Relaxed structures: F-43m GaAs(110) on Pm-3m BaSnO3(110)

1 cell of GaAs(110) on 1 of BaSnO3(110), with [1-10] along [001]; the film is strained by +3.2% and +3.2% in the plane and −1.4% along its normal. The learned potential PET-MAD placed the film on the substrate, for up to three pairs of terminations. DFT then relaxed up to 6 Å on each side of the interface, with the rest of the substrate held and the rest of the film rigid, and the same atoms of each slab alone.

The interface (12 As, 7 Ba, 12 Ga, 21 O and 7 Sn atoms), relaxed in r2SCAN+rVV10:
59
Lattice="4.1233 0 0 0 5.8312 0 0 0 57.6" pbc="T T F"
O 2.063 4.471 7.082
Ba 0.001 5.684 8.091
O 0.001 2.621 8.234
Sn 2.063 2.974 8.331
O 2.062 1.304 9.53
O 2.058 4.23 9.903
O 4.123 0.017 11.162
Ba 4.121 2.889 11.212
Sn 2.061 5.826 11.165
O 2.062 1.458 12.634
O 2.062 4.373 12.634
Ba 0 0 14.092
O 0 2.916 14.092
Sn 2.062 2.916 14.092
O 2.062 1.458 15.55
O 2.062 4.373 15.55
O 0 0 17.008
Sn 2.062 0 17.008
Ba 0 2.916 17.008
O 2.062 1.458 18.466
O 2.062 4.373 18.466
Ba 0 0 19.923
O 0 2.916 19.923
Sn 2.062 2.916 19.923
O 2.062 1.458 21.381
O 2.062 4.373 21.381
O 4.122 0.02 22.837
Ba 4.121 2.908 22.795
Sn 2.06 5.821 22.846
O 2.057 4.295 24.195
O 2.061 1.259 24.493
O 4.119 2.842 25.526
Sn 2.056 2.918 25.662
Ba 0.001 5.699 25.883
O 2.075 4.304 27.108
As 0.058 1.949 28.597
Ga 2.112 3.363 28.791
Ga 0.058 0.545 30.59
As 2.119 4.965 30.634
As 0.053 2.02 32.579
Ga 2.115 3.441 32.575
Ga 0.052 0.532 34.543
As 2.114 4.933 34.543
As 0.053 2.017 36.512
Ga 2.113 3.448 36.512
Ga 0.052 0.532 38.481
As 2.114 4.933 38.48
As 0.053 2.017 40.449
Ga 2.113 3.448 40.45
Ga 0.052 0.532 42.419
As 2.114 4.933 42.418
As 0.053 2.017 44.387
Ga 2.113 3.448 44.387
Ga 0.054 0.522 46.346
As 2.116 4.91 46.367
As 0.057 2.034 48.323
Ga 2.119 3.457 48.398
Ga 0.051 0.128 49.839
As 2.114 4.78 50.49

The strained slab of F-43m GaAs(110) alone (12 As and 12 Ga atoms), relaxed in r2SCAN+rVV10:
24
Lattice="4.1233 0 0 0 5.8312 0 0 0 35.84" pbc="T T F"
As 0.036 1.853 6.896
Ga 2.098 3.035 7.543
Ga 0.044 0.531 8.989
As 2.104 4.938 9.06
As 0.044 1.984 11.018
Ga 2.107 3.427 11.038
Ga 0.043 0.521 12.997
As 2.106 4.921 12.997
As 0.044 2.006 14.965
Ga 2.105 3.437 14.966
Ga 0.043 0.521 16.935
As 2.106 4.921 16.934
As 0.044 2.006 18.903
Ga 2.105 3.437 18.904
Ga 0.043 0.521 20.872
As 2.106 4.921 20.872
As 0.044 2.006 22.841
Ga 2.105 3.437 22.841
Ga 0.046 0.51 24.8
As 2.108 4.899 24.821
As 0.048 2.022 26.777
Ga 2.111 3.446 26.852
Ga 0.042 0.117 28.293
As 2.106 4.769 28.944
